Relaxed surfaces of MgNi6Si4 (P-6m2)

Miller indices refer to the conventional cell with roughly a = 6.5 Å, c = 3.5 Å. A slab's termination, or an adsorbate's site, needn't be the most stable one. Unless it was free, the lattice is the bulk crystal's, which may come from another functional.

A (20-21) slab (5 Mg, 30 Ni and 20 Si atoms), relaxed in r2SCAN with the first 16 atoms held:
55
Lattice="6.5976 0 0 3.2988 9.0527 0 0 0 24.5026" pbc="T T F"
Si 4.713 7.495 10.378
Si 8.483 7.495 10.378
Si 6.598 2.711 10.695
Ni 3.299 1.935 11.648
Si 3.299 4.244 11.592
Ni 3.299 8.421 12.021
Ni 4.599 6.08 12.118
Ni 8.596 6.08 12.118
Mg 6.598 8.17 12.33
Ni 1.304 3.517 12.485
Ni 5.294 3.517 12.485
Si 1.414 1.165 12.594
Si 5.184 1.165 12.594
Si 6.598 5.434 12.911
Si 3.299 6.967 13.808
Ni 3.299 4.658 13.864
Si 6.598 7.873 7.227
Ni 6.598 5.648 7.435
Ni 3.299 2.959 7.676
Ni 2.026 0.629 7.778
Ni 4.571 0.629 7.778
Mg 6.598 2.778 7.849
Si 2.019 4.808 7.952
Si 4.578 4.808 7.952
Ni 4.64 7.145 8.167
Ni 8.556 7.145 8.167
Si 3.299 9.016 8.352
Si 3.299 1.563 9.369
Ni 6.598 8.312 9.532
Ni 3.299 5.683 9.814
Ni 1.991 3.392 9.89
Ni 4.606 3.392 9.89
Mg 6.598 5.433 10.025
Ni 1.296 0.806 10.274
Ni 5.302 0.806 10.274
Ni 6.598 2.088 14.244
Ni 4.566 8.818 14.331
Ni 8.629 8.818 14.331
Mg 3.299 1.875 14.536
Ni 5.284 6.284 14.639
Ni 7.912 6.284 14.639
Si 5.225 3.929 14.823
Si 7.971 3.929 14.823
Si 6.598 8.164 15.108
Si 6.598 0.7 16.16
Ni 3.299 7.41 16.153
Ni 6.598 4.923 16.395
Ni 1.333 2.499 16.507
Ni 5.265 2.499 16.507
Mg 3.299 4.603 16.681
Ni 5.333 9.048 16.769
Ni 7.862 9.048 16.769
Si 5.322 6.753 16.982
Si 7.874 6.753 16.982
Si 3.299 1.822 17.33

A (10-11) slab (4 Mg, 24 Ni and 16 Si atoms), relaxed in r2SCAN with the first 16 atoms held:
44
Lattice="6.5976 0 0 3.2988 6.7061 0 0 0 26.1379" pbc="T T F"
Si 4.713 5.522 11.286
Si 8.483 5.522 11.286
Si 3.299 2.053 11.357
Ni 1.304 1.072 11.96
Ni 5.294 1.072 11.96
Ni 1.999 3.612 12.46
Ni 4.599 3.612 12.46
Si 6.598 2.741 12.995
Ni 3.299 5.854 13.143
Mg 6.598 5.514 13.351
Ni 3.299 1.693 13.639
Si 1.414 0.654 14.277
Si 5.184 0.654 14.277
Si 3.299 3.891 14.349
Ni 5.294 2.91 14.952
Ni 7.901 2.91 14.952
Ni 3.299 2.216 7.427
Mg 6.598 2.036 7.649
Ni 6.598 4.737 7.954
Si 2.015 3.837 8.149
Si 4.582 3.837 8.149
Si 3.299 0.197 8.34
Ni 4.623 5.967 9.055
Ni 8.572 5.967 9.055
Ni 1.981 1.783 9.479
Ni 4.616 1.783 9.479
Si 6.598 0.843 10.025
Ni 3.299 3.999 10.172
Mg 6.598 3.673 10.352
Ni 6.598 6.577 10.69
Ni 4.595 5.454 15.436
Ni 8.601 5.454 15.436
Si 6.598 4.521 15.981
Ni 6.598 0.989 16.113
Mg 3.299 0.691 16.273
Ni 3.299 3.491 16.588
Si 1.383 2.466 17.372
Si 5.215 2.466 17.372
Si 3.299 5.578 17.427
Ni 5.313 4.644 17.811
Ni 7.882 4.644 17.811
Ni 1.41 0.395 18.12
Ni 5.187 0.395 18.12
Si 6.598 6.23 18.806

A (10-10) slab (2 Mg, 12 Ni and 8 Si atoms), relaxed in r2SCAN with the first 8 atoms held:
22
Lattice="3.5108 0 0 0 6.5976 0 0 0 25.3484" pbc="T T F"
Ni 1.755 3.299 10.566
Si 1.755 1.414 11.785
Si 1.755 5.184 11.785
Ni 0 0 12.475
Mg 0 3.299 12.874
Ni 1.755 1.3 14.028
Ni 1.755 5.297 14.028
Si 0 0 14.778
Mg 0 0 7.445
Ni 1.755 1.955 8.445
Ni 1.755 4.642 8.445
Si 0 3.299 8.768
Si 1.755 0 9.495
Ni 0 1.358 10.248
Ni 0 5.239 10.248
Si 1.755 3.299 15.079
Ni 0 1.983 15.87
Ni 0 4.614 15.87
Ni 1.755 0 16.279
Si 1.755 1.89 17.512
Si 1.755 4.707 17.512
Ni 0 3.299 17.95

A (30-31) slab (7 Mg, 42 Ni and 28 Si atoms), relaxed in r2SCAN with the first 29 atoms held:
77
Lattice="6.5976 0 0 3.2988 11.9825 0 0 0 25.9191" pbc="T T F"
Ni 1.999 4.079 10.685
Ni 4.599 4.079 10.685
Ni 6.598 11.901 10.991
Ni 1.304 1.629 11.521
Ni 5.294 1.629 11.521
Si 6.598 3.591 11.584
Ni 3.299 9.448 11.832
Si 4.713 11.32 12.063
Si 8.483 11.32 12.063
Si 3.299 5.264 12.182
Mg 6.598 9.258 12.182
Ni 1.999 7.165 12.359
Ni 4.599 7.165 12.359
Ni 3.299 3.005 12.665
Ni 1.304 4.715 13.195
Ni 5.294 4.715 13.195
Si 6.598 6.677 13.258
Ni 6.598 0.552 13.506
Si 1.414 2.423 13.737
Si 5.184 2.423 13.737
Mg 3.299 0.362 13.856
Si 3.299 8.35 13.856
Ni 4.599 10.251 14.034
Ni 8.596 10.251 14.034
Ni 3.299 6.091 14.339
Ni 5.294 7.801 14.869
Ni 7.901 7.801 14.869
Si 6.598 9.763 14.933
Ni 6.598 3.638 15.18
Si 6.598 7.941 7.291
Ni 5.305 9.77 7.509
Ni 7.89 9.77 7.509
Mg 3.299 11.803 7.451
Ni 6.598 5.787 7.857
Si 3.299 9.237 8.201
Ni 4.659 7.394 8.339
Ni 8.537 7.394 8.339
Si 2.02 5.086 8.532
Si 4.578 5.086 8.532
Si 6.598 11.275 8.528
Ni 3.299 3.234 8.57
Mg 6.598 3.097 8.731
Ni 1.98 1.026 9.062
Ni 4.618 1.026 9.062
Ni 6.598 8.952 9.45
Ni 4.619 10.569 9.838
Ni 8.576 10.569 9.838
Si 6.598 0.523 9.975
Ni 3.299 6.327 10.191
Mg 6.598 6.176 10.419
Si 4.675 8.276 10.399
Si 8.52 8.276 10.399
Si 3.299 2.174 10.503
Si 5.218 5.534 15.408
Si 7.978 5.534 15.408
Mg 3.299 3.466 15.522
Si 3.299 11.443 15.541
Ni 1.269 1.379 15.692
Ni 5.329 1.379 15.692
Ni 3.299 9.124 16.064
Ni 5.273 10.929 16.451
Ni 7.922 10.929 16.451
Si 3.299 0.882 16.576
Ni 6.598 6.726 16.833
Mg 3.299 6.521 17.141
Si 5.263 8.62 17.125
Si 7.932 8.62 17.125
Si 6.598 2.653 17.315
Ni 1.32 4.488 17.354
Ni 5.277 4.488 17.354
Ni 6.598 0.398 17.704
Ni 2.038 2.089 18.03
Ni 4.559 2.089 18.03
Si 3.299 3.971 18.276
Ni 6.598 10.039 18.308
Si 5.305 11.861 18.647
Si 7.89 11.861 18.647
